Relaxed crystal structures

Zr8Co7Bi8 (F-43m), relaxed in r2SCAN:
{"group": "F-43m", "cell": {"a": 12.343}, "sites": [["Zr", "16e", 0.124, 0.124, 0.124], ["Zr", "16e", 0.6254, 0.6254, 0.6254], ["Co", "4b", 0.5, 0.5, 0.5], ["Co", "24g", 0.0021, 0.25, 0.25], ["Bi", "16e", 0.8761, 0.8761, 0.8761], ["Bi", "16e", 0.3755, 0.3755, 0.3755]]}

Zr8Co7Bi8 (F-43m), relaxed in BEEF-vdW:
{"group": "F-43m", "cell": {"a": 12.477}, "sites": [["Zr", "16e", 0.125, 0.125, 0.125], ["Zr", "16e", 0.6261, 0.6261, 0.6261], ["Co", "4b", 0.5, 0.5, 0.5], ["Co", "24g", 0.0018, 0.25, 0.25], ["Bi", "16e", 0.8773, 0.8773, 0.8773], ["Bi", "16e", 0.376, 0.376, 0.376]]}

Zr8Rh7Bi8 (F-43m), relaxed in r2SCAN:
{"group": "F-43m", "cell": {"a": 12.749}, "sites": [["Zr", "16e", 0.1233, 0.1233, 0.1233], ["Zr", "16e", 0.6261, 0.6261, 0.6261], ["Rh", "4b", 0.5, 0.5, 0.5], ["Rh", "24g", 0.0005, 0.25, 0.25], ["Bi", "16e", 0.8796, 0.8796, 0.8796], ["Bi", "16e", 0.3755, 0.3755, 0.3755]]}

Zr6Co5Bi6 (P-4m2), relaxed in r2SCAN:
{"group": "P-4m2", "cell": {"a": 4.353, "c": 18.542}, "sites": [["Zr", "2g", 0, 0.5, 0.0826], ["Zr", "2g", 0, 0.5, 0.7516], ["Zr", "2g", 0, 0.5, 0.4169], ["Co", "2f", 0.5, 0.5, 0.1663], ["Co", "2e", 0, 0, 0.3328], ["Co", "1c", 0.5, 0.5, 0.5], ["Bi", "2g", 0, 0.5, 0.9199], ["Bi", "2g", 0, 0.5, 0.2502], ["Bi", "2g", 0, 0.5, 0.584]]}

Zr10Rh9Bi10 (C222), relaxed in r2SCAN:
{"group": "C222", "cell": {"a": 31.901, "b": 6.379, "c": 6.378}, "sites": [["Zr", "8l", 0.0482, 0.2477, 0.2479], ["Zr", "8l", 0.149, 0.25, 0.7499], ["Zr", "4k", 0.25, 0.25, 0.25], ["Rh", "2c", 0.5, 0, 0.5], ["Rh", "4e", 0.1996, 0, 0], ["Rh", "4e", 0.4007, 0, 0], ["Rh", "4f", 0.0993, 0, 0.5], ["Rh", "4f", 0.3004, 0, 0.5], ["Bi", "8l", 0.048, 0.24, 0.7602], ["Bi", "8l", 0.1494, 0.2502, 0.2502], ["Bi", "4k", 0.25, 0.25, 0.7501]]}

Zr8Rh7Bi8 (P-42m), relaxed in r2SCAN:
{"group": "P-42m", "cell": {"a": 6.371, "c": 12.747}, "sites": [["Zr", "4n", 0.2476, 0.2476, 0.1208], ["Zr", "4n", 0.25, 0.25, 0.6269], ["Rh", "1d", 0.5, 0.5, 0], ["Rh", "1c", 0, 0, 0.5], ["Rh", "1b", 0.5, 0.5, 0.5], ["Rh", "4m", 0, 0.5, 0.2487], ["Bi", "4n", 0.2399, 0.2399, 0.8798], ["Bi", "4n", 0.2501, 0.2501, 0.3743]]}

Zr8Co7Bi8 (Pm), relaxed in r2SCAN:
{"group": "Pm", "cell": {"a": 7.56, "b": 4.363, "c": 14.456, "beta": 99.9}, "sites": [["Zr", "1a", 0.3125, 0, 0.9375], ["Zr", "1a", 0.0662, 0, 0.1809], ["Zr", "1a", 0.8141, 0, 0.4342], ["Zr", "1a", 0.564, 0, 0.6855], ["Zr", "1b", 0.8126, 0.5, 0.935], ["Zr", "1b", 0.5632, 0.5, 0.1831], ["Zr", "1b", 0.3129, 0.5, 0.434], ["Zr", "1b", 0.0615, 0.5, 0.6847], ["Co", "1a", 0.7527, 0, 0.2469], ["Co", "1a", 0.5011, 0, 0.4971], ["Co", "1a", 0.2509, 0, 0.7474], ["Co", "1b", 0.5043, 0.5, -0.0051], ["Co", "1b", 0.2512, 0.5, 0.2471], ["Co", "1b", 0.0008, 0.5, 0.4969], ["Co", "1b", 0.7494, 0.5, 0.749], ["Bi", "1a", 0.6949, 0, 0.0591], ["Bi", "1a", 0.4398, 0, 0.3091], ["Bi", "1a", 0.1887, 0, 0.5599], ["Bi", "1a", 0.9406, 0, 0.8126], ["Bi", "1b", 0.1847, 0.5, 0.0575], ["Bi", "1b", 0.9382, 0.5, 0.3081], ["Bi", "1b", 0.6878, 0.5, 0.5597], ["Bi", "1b", 0.4348, 0.5, 0.8091]]}

Zr6Co5Bi6 (Pmm2), relaxed in r2SCAN:
{"group": "Pmm2", "cell": {"a": 4.358, "b": 13.056, "c": 6.173}, "sites": [["Zr", "2g", 0, 0.1621, 0.248], ["Zr", "1b", 0, 0.5, 0.2474], ["Zr", "1c", 0.5, 0, 0.7422], ["Zr", "2h", 0.5, 0.3325, 0.7455], ["Co", "2g", 0, 0.3328, -0.0015], ["Co", "2h", 0.5, 0.1658, 0.4966], ["Co", "1d", 0.5, 0.5, 0.4973], ["Bi", "2g", 0, 0.1644, 0.7521], ["Bi", "1b", 0, 0.5, 0.7481], ["Bi", "1c", 0.5, 0, 0.2347], ["Bi", "2h", 0.5, 0.3322, 0.2459]]}

Zr15Co13Bi15 (Imm2), relaxed in r2SCAN:
{"group": "Imm2", "cell": {"a": 4.361, "b": 21.786, "c": 18.526}, "sites": [["Zr", "4d", 0, 0.0971, 0.084], ["Zr", "4d", 0, 0.0977, 0.4163], ["Zr", "4d", 0, 0.1, 0.7506], ["Zr", "4d", 0, 0.2994, 0.0833], ["Zr", "4d", 0, 0.3002, 0.4168], ["Zr", "4d", 0, 0.3007, 0.7497], ["Zr", "2b", 0, 0.5, 0.0819], ["Zr", "2b", 0, 0.5, 0.4167], ["Zr", "2b", 0, 0.5, 0.7489], ["Co", "2a", 0, 0, 0.6661], ["Co", "4d", 0, 0.1998, 0.0006], ["Co", "4d", 0, 0.2001, 0.3341], ["Co", "4d", 0, 0.2004, 0.667], ["Co", "4d", 0, 0.3994, -0.0002], ["Co", "4d", 0, 0.4013, 0.3335], ["Co", "4d", 0, 0.4004, 0.667], ["Bi", "4d", 0, 0.0986, 0.2521], ["Bi", "4d", 0, 0.1003, 0.5835], ["Bi", "4d", 0, 0.0988, 0.9184], ["Bi", "4d", 0, 0.2998, 0.2503], ["Bi", "4d", 0, 0.301, 0.5832], ["Bi", "4d", 0, 0.3002, 0.9166], ["Bi", "2b", 0, 0.5, 0.2487], ["Bi", "2b", 0, 0.5, 0.5799], ["Bi", "2b", 0, 0.5, 0.9141]]}

Zr15Co13Bi15 (I-4m2), relaxed in r2SCAN:
{"group": "I-4m2", "cell": {"a": 4.358, "c": 92.546}, "sites": [["Zr", "2a", 0, 0, 0], ["Zr", "4e", 0, 0, 0.0659], ["Zr", "4e", 0, 0, 0.1329], ["Zr", "4e", 0, 0, 0.1998], ["Zr", "4e", 0, 0, 0.2667], ["Zr", "4e", 0, 0, 0.3337], ["Zr", "4e", 0, 0, 0.4006], ["Zr", "4e", 0, 0, 0.4677], ["Co", "2c", 0, 0.5, 0.25], ["Co", "4f", 0, 0.5, 0.0493], ["Co", "4f", 0, 0.5, 0.1161], ["Co", "4f", 0, 0.5, 0.1831], ["Co", "4f", 0, 0.5, 0.5827], ["Co", "4f", 0, 0.5, 0.6496], ["Co", "4f", 0, 0.5, 0.7165], ["Bi", "2b", 0, 0, 0.5], ["Bi", "4e", 0, 0, 0.0324], ["Bi", "4e", 0, 0, 0.0994], ["Bi", "4e", 0, 0, 0.1663], ["Bi", "4e", 0, 0, 0.2333], ["Bi", "4e", 0, 0, 0.3002], ["Bi", "4e", 0, 0, 0.3671], ["Bi", "4e", 0, 0, 0.434]]}

Zr15Co13Bi15 (R3m), relaxed in r2SCAN:
{"group": "R3m", "cell": {"a": 4.373, "c": 159.309}, "sites": [["Zr", "3a", 0, 0, 0], ["Zr", "3a", 0, 0, 0.0213], ["Zr", "3a", 0, 0, 0.0423], ["Zr", "3a", 0, 0, 0.7311], ["Zr", "3a", 0, 0, 0.4201], ["Zr", "3a", 0, 0, 0.1092], ["Zr", "3a", 0, 0, 0.7983], ["Zr", "3a", 0, 0, 0.4874], ["Zr", "3a", 0, 0, 0.1764], ["Zr", "3a", 0, 0, 0.8655], ["Zr", "3a", 0, 0, 0.5546], ["Zr", "3a", 0, 0, 0.2437], ["Zr", "3a", 0, 0, 0.9327], ["Zr", "3a", 0, 0, 0.6218], ["Zr", "3a", 0, 0, 0.3109], ["Co", "3a", 0, 0, 0.0589], ["Co", "3a", 0, 0, 0.7479], ["Co", "3a", 0, 0, 0.4369], ["Co", "3a", 0, 0, 0.126], ["Co", "3a", 0, 0, 0.8151], ["Co", "3a", 0, 0, 0.5042], ["Co", "3a", 0, 0, 0.1932], ["Co", "3a", 0, 0, 0.8823], ["Co", "3a", 0, 0, 0.5714], ["Co", "3a", 0, 0, 0.2604], ["Co", "3a", 0, 0, 0.9495], ["Co", "3a", 0, 0, 0.6386], ["Co", "3a", 0, 0, 0.3276], ["Bi", "3a", 0, 0, 0.3444], ["Bi", "3a", 0, 0, 0.6986], ["Bi", "3a", 0, 0, 0.3864], ["Bi", "3a", 0, 0, 0.0756], ["Bi", "3a", 0, 0, 0.7647], ["Bi", "3a", 0, 0, 0.4538], ["Bi", "3a", 0, 0, 0.1428], ["Bi", "3a", 0, 0, 0.8319], ["Bi", "3a", 0, 0, 0.521], ["Bi", "3a", 0, 0, 0.21], ["Bi", "3a", 0, 0, 0.8991], ["Bi", "3a", 0, 0, 0.5882], ["Bi", "3a", 0, 0, 0.2773], ["Bi", "3a", 0, 0, 0.9663], ["Bi", "3a", 0, 0, 0.6554]]}
